Relaxed point defects in Y2GaSn (P21/m)

Each is one defect in a periodic cell, named by the atoms that it adds and removes. Nearby atoms may have rearranged, and its site needn't be the most stable one. Unless it was free, the lattice is the bulk crystal's, which may come from another functional.

One Y vacancy (Ga12Sn12Y23), relaxed in r2SCAN:
47
Lattice="5.9962 -8.2672 0.0104 -8.6471 0 8.2763 -11.9924 -8.2672 -0.0207" pbc="T T T"
Y -4.467 -13.441 0.533
Y -10.476 -9.293 0.516
Y -4.463 -9.297 0.529
Y 1.522 -9.279 0.534
Y -4.474 -5.166 0.523
Y 1.516 -5.195 0.533
Ga -7.308 -13.415 1.733
Ga -7.293 -9.298 1.698
Ga -1.278 -9.296 1.724
Ga -7.281 -5.167 1.69
Ga -1.284 -5.169 1.727
Ga -1.305 -1.059 1.724
Sn -8.943 -15.507 2.361
Sn -9.017 -11.363 2.379
Sn -3.002 -11.373 2.394
Sn -9.005 -7.229 2.373
Sn -3.001 -7.234 2.415
Sn -3.015 -3.098 2.398
Y -11.947 -11.393 3.521
Y -5.94 -11.337 3.517
Y -5.949 -7.237 3.518
Y 0.088 -7.236 3.534
Y -5.942 -3.107 3.517
Y -8.651 -13.472 4.722
Y -14.65 -9.264 4.722
Y -8.722 -9.287 4.738
Y -8.721 -5.168 4.741
Y -2.703 -9.304 4.76
Y -2.703 -5.174 4.769
Sn -11.678 -9.25 5.82
Sn -11.677 -5.204 5.817
Sn -11.619 -13.434 5.877
Sn -5.653 -9.303 5.878
Sn -5.654 -5.165 5.872
Sn -5.627 -1.049 5.88
Ga -7.391 -7.234 6.547
Ga -13.358 -15.507 6.575
Ga -13.329 -11.363 6.56
Ga -7.358 -11.371 6.562
Ga -13.35 -7.232 6.625
Ga -7.363 -3.102 6.563
Y -16.148 -11.402 7.73
Y -10.162 -11.326 7.725
Y -16.152 -7.243 7.713
Y -4.202 -7.236 7.729
Y -10.169 -3.111 7.735
Y -10.179 -7.226 7.768

One interstitial N atom (Ga12NSn12Y24, net moment 0.8 μB), relaxed in r2SCAN with the lattice free:
49
Lattice="3.3376 0 8.2506 0 -12.45 0 5.3853 24.8999 -16.5194" pbc="T T T"
Y 5.44 13.475 -13.022
Y 5.475 17.631 -13.012
Y 5.44 21.788 -13.022
Sn 5.527 11.406 -10.697
Sn 5.756 15.516 -10.641
Sn 5.756 19.747 -10.641
Ga 4.056 5.181 -10.008
Ga 3.938 9.303 -9.999
Ga 3.938 13.509 -9.999
Y 7.308 13.258 -8.838
Y 7.245 17.631 -8.827
Y 7.308 22.005 -8.838
Y 4.221 3.103 -7.763
Y 4.221 7.26 -7.763
Y 4.189 11.406 -7.734
Ga 7.46 15.54 -6.573
Ga 7.46 19.723 -6.573
Ga 7.333 11.406 -6.364
Sn 5.744 5.181 -5.937
Sn 5.68 9.296 -5.894
Sn 5.68 13.516 -5.894
Y 2.777 5.181 -4.82
Y 2.732 1.031 -4.744
Y 2.732 9.332 -4.744
Y 6.03 3.131 -3.553
Y 6.03 7.232 -3.553
Y 5.91 11.406 -3.537
Sn 3.049 -1.044 -2.411
Sn 3.123 3.184 -2.445
Sn 3.123 7.179 -2.445
Ga 1.445 -3.24 -1.772
Ga 1.445 1.153 -1.772
Ga 1.347 -7.269 -1.746
Y 4.484 1.038 -0.539
Y 4.571 5.181 -0.523
Y 4.484 9.325 -0.539
Y 1.425 -1.044 0.405
Y 1.544 -9.349 0.505
Y 1.544 -5.188 0.505
Ga 4.726 -1.044 1.706
Ga 4.72 3.089 1.708
Ga 4.72 7.273 1.708
Sn 3.03 -7.269 2.366
Sn 3.007 -3.09 2.385
Sn 3.007 1.002 2.385
Y 3.309 -9.344 4.733
Y 3.309 -5.193 4.733
Y 3.269 -1.044 4.921
N 3.14 -1.044 7.139

One Ga vacancy (Ga11Sn12Y24), relaxed in r2SCAN:
47
Lattice="5.9962 -8.2672 0.0104 -8.6471 0 8.2763 -11.9924 -8.2672 -0.0207" pbc="T T T"
Y -4.483 -13.438 0.53
Y -4.494 -9.366 0.508
Y -10.478 -9.31 0.519
Y 1.533 -9.281 0.542
Y 1.533 -5.172 0.539
Y -4.489 -5.108 0.499
Ga -7.272 -13.437 1.711
Ga -7.273 -9.311 1.695
Ga -1.268 -9.298 1.708
Ga -7.28 -5.163 1.673
Ga -1.261 -5.168 1.718
Ga -1.277 -1.032 1.709
Sn -3.021 -7.231 2.328
Sn -9.001 -11.369 2.394
Sn -3.002 -11.364 2.391
Sn -9.005 -7.235 2.392
Sn -2.998 -3.105 2.387
Sn -8.977 -15.504 2.461
Y -11.928 -11.359 3.538
Y -5.93 -11.376 3.541
Y -11.913 -7.235 3.532
Y -5.935 -7.226 3.495
Y 0.06 -7.24 3.529
Y -5.942 -3.102 3.513
Y -2.705 -9.287 4.738
Y -2.711 -5.188 4.738
Y -8.696 -13.367 4.775
Y -14.704 -9.374 4.76
Y -8.725 -9.304 4.759
Y -8.724 -5.154 4.756
Sn -11.635 -13.453 5.881
Sn -11.69 -9.272 5.893
Sn -5.641 -9.27 5.874
Sn -11.674 -5.189 5.891
Sn -5.648 -5.166 5.871
Sn -5.645 -1.047 5.887
Ga -13.368 -11.392 6.542
Ga -13.366 -15.506 6.554
Ga -7.349 -11.339 6.561
Ga -7.361 -7.23 6.566
Ga -7.375 -3.105 6.563
Y -16.173 -11.383 7.738
Y -10.18 -11.348 7.722
Y -10.147 -7.233 7.719
Y -10.176 -3.107 7.721
Y -16.241 -7.247 7.761
Y -4.176 -7.224 7.769

One Sn vacancy (Ga12Sn11Y24), relaxed in r2SCAN:
47
Lattice="5.9962 -8.2672 0.0104 -8.6471 0 8.2763 -11.9924 -8.2672 -0.0207" pbc="T T T"
Y -4.446 -13.412 0.542
Y -10.443 -9.311 0.532
Y -4.5 -9.298 0.523
Y 1.517 -9.302 0.515
Y -4.495 -5.155 0.521
Y 1.511 -5.19 0.516
Ga -7.25 -13.442 1.725
Ga -7.349 -9.284 1.73
Ga -1.291 -9.285 1.714
Ga -7.342 -5.179 1.733
Ga -1.287 -5.172 1.709
Ga -1.254 -1.039 1.732
Sn -8.994 -15.509 2.385
Sn -9.025 -11.388 2.388
Sn -3.017 -11.345 2.408
Sn -3.021 -7.228 2.405
Sn -3.008 -3.102 2.398
Y -11.939 -11.385 3.511
Y -5.955 -11.332 3.509
Y -11.93 -7.241 3.507
Y -5.994 -7.236 3.475
Y 0.06 -7.232 3.526
Y -5.949 -3.114 3.508
Y -14.697 -9.308 4.744
Y -8.706 -9.318 4.716
Y -8.699 -5.145 4.719
Y -8.703 -13.444 4.752
Y -2.704 -9.282 4.774
Y -2.705 -5.168 4.771
Sn -11.633 -5.159 5.849
Sn -11.629 -13.443 5.869
Sn -11.629 -9.309 5.863
Sn -5.638 -9.285 5.878
Sn -5.635 -5.174 5.884
Sn -5.633 -1.034 5.875
Ga -7.369 -11.359 6.544
Ga -13.369 -7.233 6.543
Ga -7.398 -7.231 6.497
Ga -13.33 -15.504 6.608
Ga -13.356 -11.376 6.559
Ga -7.363 -3.099 6.561
Y -10.174 -7.232 7.735
Y -10.17 -3.094 7.746
Y -16.164 -11.358 7.755
Y -10.175 -11.384 7.761
Y -16.17 -7.232 7.795
Y -4.141 -7.237 7.769
